Relaxed structures: Fm-3m Rb2Se(110) on Pm-3m SrTiO3(110)

1 cell of Rb2Se(110) on 2 of SrTiO3(110), with [1-10] along [1-10]; the film is strained by −2.4% and −2.4% in the plane and +2.3% along its normal. The learned potential PET-MAD placed the film on the substrate, for up to three pairs of terminations. DFT then relaxed up to 6 Å on each side of the interface, with the rest of the substrate held and the rest of the film rigid, and the same atoms of each slab alone.

The interface (42 O, 14 Rb, 7 Se, 14 Sr and 14 Ti atoms), relaxed in r2SCAN+rVV10:
91
Lattice="0 5.5182 0 -7.804 0 0 0 0 51.2" pbc="T T F"
O -5.85 4.438 6.637
O -1.948 4.438 6.637
O -7.802 2.602 7.543
O -3.9 2.602 7.543
Sr -7.802 0.075 7.719
Sr -3.901 0.075 7.719
Ti -5.852 3.034 7.666
Ti -1.95 3.034 7.666
O -5.852 1.203 8.956
O -1.95 1.203 8.956
O -5.854 3.964 9.216
O -1.952 3.964 9.216
Ti -5.851 0.065 10.443
Ti -1.949 0.065 10.443
Sr -7.803 2.793 10.489
Sr -3.901 2.793 10.489
O -3.902 5.502 10.451
O 0 5.502 10.451
O -5.853 1.38 11.836
O -1.951 1.38 11.836
O -5.853 4.139 11.836
O -1.951 4.139 11.836
Sr -3.902 0 13.215
Sr 0 0 13.215
Ti -5.853 2.759 13.215
O -3.902 2.759 13.215
Ti -1.951 2.759 13.215
O 0 2.759 13.215
O -5.853 1.38 14.595
O -1.951 1.38 14.595
O -5.853 4.139 14.595
O -1.951 4.139 14.595
Ti -5.853 0 15.975
O -3.902 0 15.975
Ti -1.951 0 15.975
O 0 0 15.975
Sr -3.902 2.759 15.975
Sr 0 2.759 15.975
O -5.853 1.38 17.354
O -1.951 1.38 17.354
O -5.853 4.139 17.354
O -1.951 4.139 17.354
Sr -3.902 0 18.734
Sr 0 0 18.734
Ti -5.853 2.759 18.734
O -3.902 2.759 18.734
Ti -1.951 2.759 18.734
O 0 2.759 18.734
O -1.951 4.174 20.046
O -5.854 4.144 20.06
O -5.854 1.386 20.165
O -1.95 1.415 20.18
Ti -1.953 0.047 21.491
Sr -7.772 2.757 21.461
Sr -3.935 2.757 21.459
Ti -5.854 5.511 21.515
O -3.901 5.477 21.495
O -0.001 5.476 21.5
O -5.85 3.906 22.73
O -1.954 3.938 22.678
O -5.852 1.156 22.999
O -1.953 1.158 23.026
Sr -7.756 0.06 24.219
Sr -3.95 0.059 24.217
Ti -1.95 2.974 24.18
O -3.858 2.6 24.327
O -0.046 2.6 24.32
Ti -5.851 2.868 24.331
O -5.855 4.29 25.302
O -1.95 4.349 25.347
Se -5.857 1.318 26.971
Rb -7.8 3.932 27.309
Rb -3.907 3.93 27.304
Rb -7.765 1.185 30.024
Rb -3.957 1.186 30.025
Se -1.959 3.938 30.147
Se -5.86 1.173 32.953
Rb -3.875 3.934 32.951
Rb -0.047 3.934 32.95
Rb -7.777 1.175 35.842
Rb -3.949 1.175 35.842
Se -1.958 3.932 35.844
Se -5.86 1.173 38.735
Rb -3.875 3.934 38.733
Rb -0.047 3.934 38.733
Rb -7.786 1.177 41.572
Rb -3.941 1.179 41.578
Se -1.966 3.939 41.726
Se -5.874 1.183 44.345
Rb -3.976 3.941 44.544
Rb -7.771 3.945 44.559

The strained slab of Fm-3m Rb2Se(110) alone (14 Rb and 7 Se atoms), relaxed in r2SCAN+rVV10:
21
Lattice="0 5.5182 0 -7.804 0 0 0 0 30.72" pbc="T T F"
Rb -7.775 3.935 6.643
Rb -3.985 3.932 6.658
Se -5.88 1.175 6.856
Se -1.97 3.929 9.484
Rb -7.793 1.169 9.628
Rb -3.943 1.171 9.625
Se -5.862 1.164 12.47
Rb -3.877 3.925 12.468
Rb -0.049 3.925 12.467
Rb -7.779 1.166 15.359
Rb -3.951 1.166 15.359
Se -1.96 3.923 15.361
Rb -0.049 3.925 18.25
Se -5.862 1.164 18.253
Rb -3.877 3.925 18.25
Rb -7.788 1.169 21.089
Rb -3.943 1.17 21.096
Se -1.968 3.93 21.243
Se -5.876 1.175 23.862
Rb -7.773 3.937 24.077
Rb -3.978 3.932 24.062
